Relaxed structures: amorphous In75Zn13Ge12 oxide

A learned potential made each cell by melting and quenching, and DFT then relaxed it at 0 K.

A cell of the glass, with its volume free (Ge5In30O60Zn5), relaxed in r2SCAN+rVV10:
100
Lattice="10.9342 0 0 0 10.9342 0 0 0 10.9342" pbc="T T T"
In 1.456 3.78 0.134
In 2.387 10.492 0.229
O 8.191 2.816 0.299
O 5.323 3.741 0.348
Zn 4.089 2.069 0.455
In 10.576 6.872 0.591
O 3.818 7.017 0.823
O 0.743 9.975 1.246
Ge 5.896 10.65 1.253
O 9.098 10.876 1.398
In 9.779 1.856 1.501
O 4.25 9.886 1.532
In 4.459 5.15 1.605
O 5.539 1.362 1.784
O 2.621 1.525 1.771
O 6.254 6.759 1.788
O 9.111 7.908 1.79
In 6.897 3.267 1.92
O 10.846 3.572 1.85
O 2.488 4.408 1.93
O 1.023 7.195 2.102
Ge 7.848 6.861 2.483
In 4.844 8.093 2.512
O 6.699 9.733 2.514
O 8.288 5.184 2.608
In 1.277 9.055 3.021
O 8.425 2.456 3.054
In 1.413 2.852 3.143
O 5.363 3.907 3.129
In 8.945 9.626 3.086
In 3.843 0.932 3.354
O 4.004 6.327 3.398
Zn 9.7 4.255 3.508
In 1.939 5.958 3.491
O 10.845 1.472 3.863
O 7.709 7.874 3.993
O 2.468 10.416 4.145
O 0.691 4.558 4.333
O 10.671 9.393 4.43
O 4.852 8.651 4.519
O 2.676 2.294 4.736
In 5.155 5.137 4.73
O 5.205 0.636 4.78
O 1.79 7.69 4.786
In 6.396 9.89 4.782
O 8.279 10.612 4.87
In 8.808 1.807 5.001
O 10.087 6.815 5.306
In 0.847 0.421 5.402
O 9.264 3.859 5.459
O 3.353 4.775 5.689
Zn 8.19 7.021 5.662
Ge 0.275 8.156 5.818
O 6.692 5.74 5.909
In 3.373 9.211 5.854
O 7.028 2.46 5.998
Ge 2.553 3.151 6.332
In 10.744 5.064 6.292
O 1.4 9.594 6.535
O 9.965 0.821 6.584
In 5.453 1.359 6.731
O 4.085 7.521 6.948
O 1.534 1.712 7.042
In 7.742 4.072 7.067
O 10.067 8.755 7.241
In 8.618 10.208 7.165
O 6.571 10.429 7.175
O 3.976 2.782 7.33
O 1.461 4.267 7.281
In 2.69 6.035 7.3
O 0.945 7.112 7.319
O 7.635 7.889 7.413
O 3.924 10.72 7.372
In 5.878 6.827 7.744
O 9.342 5.359 7.85
O 6.323 4.913 8.44
In 10.692 1.503 8.484
O 8.843 2.798 8.487
In 0.97 9.008 8.547
Zn 2.818 1.131 8.552
In 9.141 7.237 8.723
O 5.88 1.84 8.823
In 5.261 10.181 8.946
O 9.144 0.026 9.196
In 4.807 3.73 9.175
O 3.652 5.827 9.194
O 1.163 0.036 9.328
O 5.331 8.106 9.454
In 7.666 1.449 9.726
O 2.597 8.614 9.833
O 2.97 2.915 9.927
In 9.447 4.257 9.931
O 10.453 8.368 9.982
O 3.923 0.419 10.149
Ge 3.82 7.377 10.061
O 0.396 5.346 10.319
O 10.833 2.479 10.357
O 8.761 6.156 10.513
O 6.623 10.588 10.598
Zn 9.982 10.048 10.847

A cell of the glass, with its volume free (Ge5In30O60Zn5), relaxed in r2SCAN+rVV10:
100
Lattice="10.9421 0 0 0 10.9421 0 0 0 10.9421" pbc="T T T"
In 7.52 0.228 0.021
O 5.456 0.72 0.033
O 4.14 7.873 0.065
In 4.564 5.77 0.261
O 9.282 4.699 0.512
O 10.875 7.051 0.516
In 3.699 10.579 0.585
Ge 0.318 10.885 0.61
In 5.476 2.7 0.734
In 2.024 7.634 0.795
O 0.95 3.789 0.919
O 1.649 9.763 0.932
O 9.708 10.109 0.889
O 6.328 4.617 0.988
O 2.994 1.51 1.192
In 6.207 8.433 1.185
O 7.783 1.962 1.37
O 8.247 7.754 1.519
O 0.135 1.344 1.672
In 9.627 2.899 1.662
O 3.029 5.665 1.824
O 7.187 10.235 1.934
In 9.51 6.257 2.116
O 4.637 9.56 2.124
O 5.438 6.797 2.155
Ge 1.764 4.582 2.278
Zn 6.333 5.239 2.904
O 0.377 5.495 2.924
O 2.235 7.877 2.875
In 8.893 9.488 2.932
In 1.913 1.449 2.995
O 5.454 2.608 3.048
In 6.818 1.038 3.081
O 10.311 7.962 3.305
Zn 3.907 6.799 3.375
O 2.308 3.469 3.499
O 9.727 3.426 3.688
O 8.042 5.836 3.757
Ge 4.42 9.856 3.843
O 2.995 10.816 3.838
O 8.513 0.337 4.131
Ge 0.952 7.824 4.069
O 0.531 0.809 4.335
O 4.826 5.224 4.413
O 5.757 10.787 4.527
O 7.797 8.634 4.586
O 4.313 8.306 4.698
In 4.302 3.171 4.777
In 10.864 4.968 4.923
In 9.885 1.804 5.009
Ge 8.099 6.99 5.12
O 1.485 6.45 5.154
O 1.103 9.082 5.261
Zn 1.824 0.07 5.543
O 2.982 1.927 5.669
O 9.688 6.595 5.827
In 7.366 10.407 5.921
O 0.033 3.386 6.234
In 2.851 8.29 6.215
In 5.235 5.666 6.442
O 6.992 6.741 6.478
O 8.735 1.259 6.626
O 5.63 3.624 6.713
O 3.012 10.24 6.914
O 6.229 0.78 7.203
O 0.622 0.605 7.316
In 1.777 2.513 7.253
O 8.591 9.246 7.276
O 3.022 4.333 7.353
O 3.91 6.93 7.443
In 10.231 7.672 7.657
O 1.436 8.047 7.827
In 7.393 2.329 7.948
Zn 10.208 4.001 7.915
O 5.495 9.08 7.878
In 4.564 0.057 8.077
In 9.68 0.059 8.122
In 2.115 6.004 8.125
O 8.423 4.084 8.319
O 0.04 5.782 8.279
In 7.083 7.946 8.414
In 4.524 3.485 8.582
In 1.562 10.091 8.593
O 3.291 1.761 8.706
O 0.816 3.416 9.104
Zn 4.311 8.128 9.105
O 8.727 6.923 9.205
O 10.508 9.315 9.17
O 8.517 1.108 9.425
O 5.902 6.177 9.436
O 6.298 3.103 9.613
O 3.402 9.961 9.566
O 0.829 0.672 10.046
In 7.537 4.924 10.026
O 2.221 6.119 10.208
O 7.226 9.113 10.315
In 0.225 5.219 10.359
In 2.091 2.45 10.478
O 3.862 3.79 10.631
In 9.296 8.336 10.678

A cell of the glass, with its volume free (Ge5In30O60Zn5), relaxed in r2SCAN+rVV10:
100
Lattice="10.952 0 0 0 10.952 0 0 0 10.952" pbc="T T T"
In 3.281 6.97 0.04
O 7.113 0.576 0.159
O 9.481 1.672 0.209
In 5.971 9.777 0.249
O 10.152 7.266 0.355
O 2.309 5.067 0.511
In 7.305 4.433 0.646
O 10.457 10.085 0.807
O 2.214 8.472 0.939
O 4.19 10.677 1.093
O 7.247 6.312 1.308
In 10.865 2.531 1.454
O 10.165 4.548 1.691
In 8.509 7.9 1.74
In 2.804 1.256 1.937
Zn 8.032 1.316 1.881
O 4.093 3.027 1.895
O 6.208 8.702 2.031
O 3.85 6.556 2.155
O 7.279 3.19 2.314
Zn 5.728 6.848 2.491
In 2.835 4.638 2.567
Ge 10.575 10.294 2.57
O 1.505 2.898 2.691
O 1.302 0.02 2.848
O 9.841 1.055 2.751
In 2.146 7.866 2.887
O 8.898 9.549 3.021
O 6.656 0.416 3.095
O 1.237 6.008 3.077
In 4.893 9.961 3.129
In 5.528 2.168 3.193
Ge 10.577 5.342 3.246
O 0.276 8.724 3.328
O 9.309 6.528 3.58
O 3.872 0.819 3.751
O 6.309 6.024 4.122
O 3.181 9.051 4.171
In 7.632 4.467 4.269
Zn 10.048 1.772 4.571
O 10.688 4.33 4.706
O 3.169 4.563 4.672
In 7.553 10.242 4.745
O 8.405 2.69 4.77
O 5.798 8.873 4.789
O 5.837 3.334 4.864
In 2.089 10.852 4.887
In 10.19 8.191 5.028
O 0.782 1.462 5.481
In 1.581 3.338 5.455
O 9.213 0.309 5.691
Ge 4.479 3.961 5.733
In 6.887 7.206 5.726
O 8.371 8.608 5.816
O 6.367 0.427 6.085
In 4.139 8.681 6.103
O 0.656 9.612 6.132
O 3.532 2.58 6.326
O 7.966 5.484 6.327
In 7.871 1.761 6.599
O 10.841 7.026 6.573
O 3.349 10.526 6.559
In 10.163 5.122 6.894
O 2.899 7.265 6.932
O 4.914 5.065 7.004
In 4.701 1.02 7.15
O 1.209 4.407 7.2
In 10.554 0.021 7.302
O 9.106 3.356 7.395
O 5.699 7.94 7.38
In 1.237 8.226 7.711
O 6.267 2.59 7.802
In 7.142 4.513 8.033
In 2.862 5.398 7.967
O 0.559 1.561 8.446
O 8.865 0.753 8.466
Ge 5.501 7.196 8.947
O 10.173 9.138 8.908
O 9.826 5.613 9.02
O 3.02 3.384 9.104
O 7.065 6.387 9.124
O 4.816 0.511 9.212
In 9.674 2.639 9.249
O 1.934 9.644 9.183
O 4.304 5.974 9.422
In 8.934 7.44 9.433
Ge 1.669 2.372 9.518
O 1.559 6.813 9.473
In 6.192 1.977 9.838
O 7.909 3.565 9.836
O 4.888 8.348 10.14
Zn 3.272 10.641 10.117
O 0.419 3.413 10.337
In 8.99 10.681 10.301
In 0.655 8.8 10.601
O 5.575 3.742 10.67
In 0.286 5.514 10.663
O 7.913 8.875 10.673
O 2.126 1.294 10.846
Zn 3.761 3.892 10.867

A cell of the glass, with its volume free (Ge4In30O59Zn6), relaxed in r2SCAN+rVV10:
99
Lattice="10.8952 0 0 0 10.8952 0 0 0 10.8952" pbc="T T T"
In 7.584 5.674 0.402
In 3.716 0.215 0.575
In 7.118 2.588 0.673
Zn 0.711 10.514 0.702
Ge 1.345 2.635 0.782
In 5.699 8.413 0.777
O 0.863 4.276 0.907
O 10.109 9.366 0.989
O 7.352 9.617 1.142
O 1.186 7.018 1.175
O 2.883 2.044 1.493
O 0.283 1.503 1.645
O 8.4 1.3 1.756
O 8.155 4.14 1.751
O 5.634 2.006 2.017
O 4.978 10.203 1.962
O 7.411 6.954 2.07
O 4.304 7.531 2.136
O 2.087 10.116 2.125
Zn 0.782 5.554 2.477
In 8.764 8.554 2.483
In 6.775 0.267 2.749
O 5.394 4.949 2.701
Zn 1.228 8.331 2.696
In 9.523 2.759 2.87
In 4.137 3.169 2.941
O 2.781 5.041 2.99
Ge 4.127 6.141 3.197
O 10.399 7.517 3.339
In 7.348 5.212 3.427
In 1.529 0.796 3.459
O 10.772 4.316 3.54
In 4.02 9.286 3.521
O 8.176 9.937 3.842
O 2.473 8.032 4.192
O 2.578 2.431 4.346
O 10.691 1.878 4.481
O 8.131 3.444 4.462
O 0.301 10.322 4.602
O 6.141 0.665 4.72
O 5.615 8.883 4.807
O 3.11 10.739 4.794
O 4.556 6.345 4.915
O 5.106 3.162 5.045
O 8.008 6.165 5.123
In 0.969 3.653 5.23
In 9.892 7.139 5.305
Zn 6.955 2.233 5.42
In 7.276 9.936 5.742
Ge 10.481 0.626 5.803
In 4.138 1.37 5.761
In 1.849 9.292 5.785
In 4.49 4.739 6.209
O 10.64 5.19 6.182
In 8.658 4.56 6.299
In 4.849 7.923 6.424
O 8.833 0.429 6.455
O 2.428 4.639 6.463
O 0.594 7.772 6.527
O 8.736 8.388 6.635
O 0.041 2.03 7.024
O 0.548 10.407 7.063
O 5.687 1.024 7.239
O 7.715 2.95 7.187
O 3.349 9.106 7.388
In 1.416 6.151 7.47
O 5.691 6.29 7.455
O 3.001 1.332 7.638
O 6.241 9.158 7.57
O 4.752 3.82 8.055
In 10.203 9.034 8.067
O 8.695 5.712 8.166
In 9.171 1.788 8.298
In 7.439 7.516 8.256
In 4.769 10.509 8.451
In 1.2 0.776 8.573
In 6.259 2.485 8.66
O 3.04 6.636 8.971
O 0.632 5.11 9.057
In 3.317 2.815 9.179
O 10.146 0.188 9.328
O 0.73 8.058 9.264
Zn 2.628 8.631 9.345
Ge 9.808 4.973 9.373
In 4.924 5.562 9.367
O 8.694 8.66 9.5
O 9.379 3.34 9.695
O 7.566 1.258 9.807
O 4.683 1.345 9.916
O 1.432 2.381 9.933
O 6.522 4.11 10.203
O 6.294 6.962 10.199
O 4.416 9.336 10.209
O 2.043 10.54 10.182
O 3.578 4.421 10.546
In 1.958 5.715 10.639
In 8.625 10.483 10.674
O 9.538 6.055 10.751
Zn 10.546 7.745 10.842

A cell of the glass, with its volume free (Ge5In30O60Zn5), relaxed in r2SCAN+rVV10:
100
Lattice="10.9475 0 0 0 10.9475 0 0 0 10.9475" pbc="T T T"
Ge 7.578 2.123 0.142
O 0.858 2.896 0.244
O 3.888 9.27 0.2
O 1.548 0.361 0.311
O 9.3 2.124 0.418
In 5.072 4.577 0.522
O 6.93 5.811 0.943
In 2.772 7.601 1.026
O 0.893 8.631 1.046
Ge 5.657 10.839 1.046
O 7.322 0.591 1.153
O 6.742 3.21 1.25
O 1.555 5.861 1.178
In 2.707 2.115 1.286
O 9.914 4.909 1.259
O 4.272 6.341 1.562
O 4.683 1.162 1.689
Zn 5.849 7.519 1.662
In 8.923 10.318 1.744
In 10.63 6.927 1.911
O 8.905 8.249 2.015
In 10.551 2.795 2.053
O 4.028 3.73 2.138
O 5.661 9.564 2.243
In 8.054 4.906 2.4
In 1.175 10.175 2.432
O 10.388 0.593 2.674
O 1.519 3.182 2.916
In 2.661 5.114 2.919
O 2.577 0.65 3.042
In 5.503 2.589 3.122
O 2.849 8.775 3.073
O 6.66 7.128 3.348
O 9.465 3.668 3.55
O 0.945 6.231 3.741
O 9.221 6.364 3.655
Ge 8.25 7.886 3.727
In 4.223 10.302 3.719
O 8.293 9.811 3.832
O 6.732 4.109 3.886
O 0.247 9.2 4.123
O 5.909 0.767 4.313
In 2.174 1.996 4.615
Zn 10.572 5.13 4.615
O 3.536 6.132 4.591
In 1.848 7.861 4.739
O 4.09 2.958 4.778
In 10.021 10.817 4.858
In 8.142 3.278 5.148
In 5.584 6.735 5.077
O 5.107 8.872 5.225
In 6.956 10.006 5.439
O 7.738 7.866 5.524
O 3.488 0.27 5.749
O 0.751 0.826 5.697
O 9.138 1.594 5.698
O 1.556 3.56 5.912
In 5.108 1.661 6.144
O 9.738 4.263 6.17
In 3.467 4.557 6.198
O 5.504 5.352 6.567
O 2.191 8.801 6.617
O 8.798 10.227 6.624
O 10.567 7.119 6.693
O 6.909 2.711 6.752
In 10.924 2.492 6.876
Zn 9.103 8.365 6.887
In 4.22 9.581 7.004
Zn 1.745 10.788 7.014
O 6.096 0.004 7.144
O 2.887 6.101 7.393
O 4.298 2.977 7.627
In 7.977 1.062 7.681
In 9.609 5.58 7.715
In 1.3 7.236 8.002
In 6.191 4.094 8.177
O 1.292 1.493 8.375
O 5.059 8.301 8.432
O 9.662 1.922 8.482
O 3.216 10.652 8.579
O 7.963 5.153 8.762
O 0.413 5.313 8.751
Zn 4.063 6.531 8.801
O 8.532 8.199 8.778
O 0.348 9.084 8.872
In 3.251 1.828 8.989
O 6.984 2.231 9.462
O 5.361 5.401 9.601
O 2.523 7.536 9.749
Ge 9.857 8.717 9.856
Ge 5.241 9.089 9.97
In 10.862 1.282 10.076
In 2.037 9.658 10.066
In 7.683 6.645 10.16
O 5.706 10.778 10.202
O 3.728 2.949 10.582
In 0.418 4.874 10.695
O 9.859 7.146 10.695
O 9.628 10.28 10.665
O 6.467 8.215 10.849

A cell of the glass, with its volume free (Ge5In30O60Zn5), relaxed in r2SCAN+rVV10:
100
Lattice="10.9891 0 0 0 10.9891 0 0 0 10.9891" pbc="T T T"
Zn 9.422 9.525 0.101
In 6.05 9.605 0.326
O 1.932 2.163 0.541
O 10.242 2.878 0.481
O 4.1 4.037 0.555
O 7.314 2.822 0.74
O 7.857 8.682 0.668
Ge 2.614 9.718 0.78
In 0.527 6.866 0.928
O 7.271 5.944 1.021
In 8.623 4.406 1.082
O 2.722 7.933 1.082
O 9.866 10.96 1.389
O 6.09 0.395 1.584
In 0.767 3.69 1.778
O 10.308 5.374 1.866
O 4.749 6.102 1.851
Ge 4.137 7.649 2.213
O 5.515 8.745 2.304
Zn 3.696 4.543 2.381
In 7.451 7.517 2.413
In 7.385 1.77 2.479
O 2.805 10.198 2.477
O 0.351 7.812 2.733
In 4.556 0.376 2.93
O 1.912 5.075 2.86
O 8.228 3.641 3.122
Ge 9.739 10.491 3.075
O 0.097 2.431 3.279
O 3.154 1.839 3.381
O 8.736 9.051 3.436
Zn 0.259 6.024 3.62
Zn 1.396 1.179 3.826
O 8.581 0.671 3.854
O 3.55 7.78 3.899
O 0.3 10.522 3.921
O 5.879 2.303 4.001
In 1.569 8.791 4.046
O 4.45 4.599 4.203
O 7.095 6.431 4.203
In 6.627 4.393 4.375
In 9.687 3.14 4.647
Zn 7.598 9.99 4.724
O 5.574 10.751 4.691
O 10.38 5.065 4.978
In 3.866 2.723 5.099
In 3.207 6.013 5.224
O 1.353 7.03 5.359
O 2.66 9.857 5.528
In 4.661 9.072 5.565
In 6.628 1.441 5.83
O 7.866 3.123 5.798
O 2.1 1.529 5.933
O 6.8 8.765 5.923
O 10.493 2.416 6.413
O 2.931 4.216 6.406
In 6.882 6.777 6.356
In 10.666 6.338 6.541
O 4.496 7.187 6.492
O 6.082 4.844 6.553
O 8.013 0.105 6.677
Ge 1.807 10.924 6.652
O 4.921 2.06 6.911
O 0.163 10.436 6.96
In 1.29 3.076 7.233
O 8.643 5.868 7.191
In 9.75 0.96 7.732
O 4.913 9.672 7.67
In 7.826 4.068 7.767
O 10.262 7.906 7.807
In 4.627 4.024 7.882
In 7.091 9.7 7.904
O 0.543 4.98 7.985
O 2.33 10.844 8.324
O 7.106 7.73 8.466
In 4.379 7.83 8.621
O 8.361 2.277 8.679
In 4.256 0.164 8.943
O 0.317 2.09 8.946
O 2.235 7.854 8.868
In 0.56 9.191 8.871
O 2.738 3.512 8.99
O 4.189 5.767 9.045
In 2.122 5.79 9.133
In 8.928 6.998 9.186
O 6.237 4.041 9.286
O 9.95 10.636 9.505
O 6.469 10.911 9.563
In 10.62 3.931 9.685
O 8.912 5.027 9.865
O 4.56 1.861 10.002
In 6.737 2.025 9.996
O 5.217 7.785 10.52
O 10.435 7.903 10.482
Ge 3.235 2.874 10.586
In 0.114 1.014 10.839
O 1.128 5.149 10.822
In 5.542 5.662 10.837
O 1.173 10.123 10.908
O 4.001 10.24 10.863
